Relaxed structures: Pm-3m NdHg(110) on Fm-3m Cu(111)

4 cells of NdHg(110) on 15 of Cu(111), with [001] along [10-1]; the film is strained by +1.7% and −0.4% in the plane and −0.2% along its normal. The learned potential PET-MAD placed the film on the substrate, for up to three pairs of terminations. DFT then relaxed up to 6 Å on each side of the interface, with the rest of the substrate held and the rest of the film rigid, and the same atoms of each slab alone.

The interface (90 Cu, 20 Hg and 20 Nd atoms), relaxed in r2SCAN+rVV10:
130
Lattice="-7.5718 0 0 3.7859 -10.929 0 0 0 38.4" pbc="T T F"
Cu -2.523 -10.205 7.268
Cu 0.001 -10.205 7.268
Cu 2.524 -10.205 7.268
Cu -3.785 -8.019 7.268
Cu -1.261 -8.019 7.268
Cu 1.262 -8.019 7.268
Cu -5.047 -5.834 7.268
Cu -2.523 -5.834 7.268
Cu 0.001 -5.834 7.268
Cu -3.785 -3.648 7.268
Cu -1.261 -3.648 7.268
Cu 1.262 -3.648 7.268
Cu -5.047 -1.462 7.268
Cu -2.523 -1.462 7.268
Cu 0.001 -1.462 7.268
Cu -3.786 -9.477 9.295
Cu -1.262 -9.477 9.295
Cu 1.262 -9.477 9.295
Cu -2.524 -7.291 9.295
Cu 0 -7.291 9.295
Cu 2.524 -7.291 9.295
Cu -3.786 -5.106 9.295
Cu -1.262 -5.106 9.295
Cu 1.262 -5.106 9.295
Cu -5.048 -2.92 9.295
Cu -2.524 -2.92 9.295
Cu 0 -2.92 9.295
Cu -6.31 -0.734 9.295
Cu -3.786 -0.734 9.295
Cu -1.262 -0.734 9.295
Cu -3.781 -10.927 11.328
Cu -1.257 -10.927 11.328
Cu 1.267 -10.927 11.328
Cu -2.519 -8.741 11.328
Cu 0.005 -8.741 11.328
Cu 2.529 -8.741 11.328
Cu -3.781 -6.555 11.328
Cu -1.257 -6.555 11.328
Cu 1.267 -6.555 11.328
Cu -5.043 -4.369 11.328
Cu -2.519 -4.369 11.328
Cu 0.005 -4.369 11.328
Cu -6.305 -2.184 11.328
Cu -3.781 -2.184 11.328
Cu -1.257 -2.184 11.328
Cu 2.525 -10.189 13.347
Cu -1.261 -3.653 13.348
Cu -2.508 -10.206 13.384
Cu -0.013 -10.204 13.39
Cu -3.783 -8.009 13.39
Cu -1.263 -8.022 13.405
Cu 1.257 -8.008 13.392
Cu -5.047 -5.834 13.393
Cu -2.522 -5.836 13.399
Cu 0 -5.837 13.4
Cu -6.297 -3.659 13.372
Cu -3.797 -3.658 13.375
Cu -5.048 -1.471 13.398
Cu -2.532 -1.456 13.373
Cu 0.008 -1.458 13.37
Cu -3.757 -9.495 15.393
Cu 1.252 -9.496 15.4
Cu -1.254 -5.099 15.437
Cu -2.536 -2.952 15.36
Cu 0.031 -2.954 15.358
Cu -1.256 -0.699 15.363
Cu -1.251 -9.498 15.506
Cu -5.042 -7.283 15.458
Cu -2.517 -7.304 15.468
Cu 0.007 -7.307 15.473
Cu -3.784 -5.125 15.472
Cu 1.276 -5.127 15.472
Cu -5.039 -2.956 15.469
Cu -6.287 -0.743 15.457
Cu -3.794 -0.744 15.465
Cu -1.248 -2.192 17.23
Cu 2.541 -8.819 17.359
Cu -2.548 -8.786 17.544
Cu -1.253 -6.531 17.479
Cu -2.503 -4.351 17.521
Cu 0.001 -4.345 17.52
Cu -6.341 -2.208 17.477
Cu -3.732 -2.217 17.486
Cu -2.488 -0.052 17.5
Cu -0.012 -0.049 17.492
Cu 0.05 -8.786 17.563
Cu -3.759 -6.596 17.577
Cu 1.254 -6.595 17.578
Cu -5.038 -4.413 17.616
Cu -5.037 -0.042 17.67
Hg -3.239 -5.189 19.933
Hg 0.679 -5.196 19.931
Nd -1.279 -2.415 19.895
Hg -3.062 -10.586 19.969
Hg 0.5 -10.583 19.963
Nd 2.499 -7.954 19.981
Nd -1.279 -7.847 20.028
Nd -5.066 -2.433 20.029
Nd 2.505 -10.642 22.577
Nd -5.071 -5.175 22.621
Nd -1.279 -5.134 22.577
Nd -1.276 -10.619 22.656
Hg -3.185 -7.891 22.727
Hg 0.623 -7.89 22.725
Hg -3.152 -2.427 22.7
Hg 0.591 -2.431 22.7
Hg -3.174 -10.63 25.308
Hg 0.611 -10.63 25.308
Nd -1.281 -7.898 25.308
Nd 2.505 -7.898 25.308
Hg -3.174 -5.166 25.308
Hg 0.611 -5.166 25.308
Nd -5.067 -2.434 25.308
Nd -1.281 -2.434 25.308
Nd -1.28 -10.632 28.053
Nd 2.506 -10.632 28.053
Nd -5.066 -5.168 28.053
Nd -1.28 -5.168 28.053
Hg -3.168 -7.895 28.233
Hg 0.617 -7.895 28.233
Hg -3.168 -2.43 28.233
Hg 0.617 -2.43 28.233
Hg -3.179 -10.646 30.8
Hg 0.607 -10.646 30.8
Hg -3.179 -5.181 30.8
Hg 0.607 -5.181 30.8
Nd -1.287 -7.913 30.936
Nd 2.499 -7.913 30.936
Nd -5.073 -2.449 30.936
Nd -1.287 -2.449 30.936

The strained slab of Pm-3m NdHg(110) alone (20 Hg and 20 Nd atoms), relaxed in r2SCAN+rVV10:
40
Lattice="-7.5718 0 0 3.7859 -10.929 0 0 0 25.6" pbc="T T F"
Hg -3.175 -10.642 7.544
Hg 0.61 -10.642 7.544
Nd -1.283 -7.91 7.523
Nd 2.503 -7.91 7.523
Hg -3.175 -5.178 7.544
Hg 0.611 -5.178 7.544
Nd -5.068 -2.446 7.523
Nd -1.283 -2.446 7.523
Nd -1.281 -10.64 10.138
Nd 2.505 -10.64 10.138
Hg -3.175 -7.908 10.06
Hg 0.611 -7.908 10.06
Nd -5.067 -5.175 10.138
Nd -1.281 -5.175 10.138
Hg -3.175 -2.443 10.06
Hg 0.611 -2.443 10.06
Hg -3.176 -10.639 12.794
Hg 0.61 -10.639 12.794
Nd -1.283 -7.906 12.794
Nd 2.503 -7.906 12.794
Hg -3.176 -5.174 12.794
Hg 0.61 -5.174 12.794
Nd -5.069 -2.442 12.794
Nd -1.283 -2.442 12.794
Nd -1.282 -10.64 15.54
Nd 2.504 -10.64 15.54
Nd -5.068 -5.176 15.54
Nd -1.282 -5.176 15.54
Hg -3.17 -7.903 15.719
Hg 0.616 -7.903 15.719
Hg -3.17 -2.439 15.719
Hg 0.616 -2.439 15.719
Hg -3.181 -10.654 18.287
Hg 0.605 -10.654 18.287
Hg -3.181 -5.189 18.287
Hg 0.605 -5.189 18.287
Nd -1.288 -7.922 18.422
Nd 2.497 -7.922 18.422
Nd -5.074 -2.457 18.422
Nd -1.288 -2.457 18.422
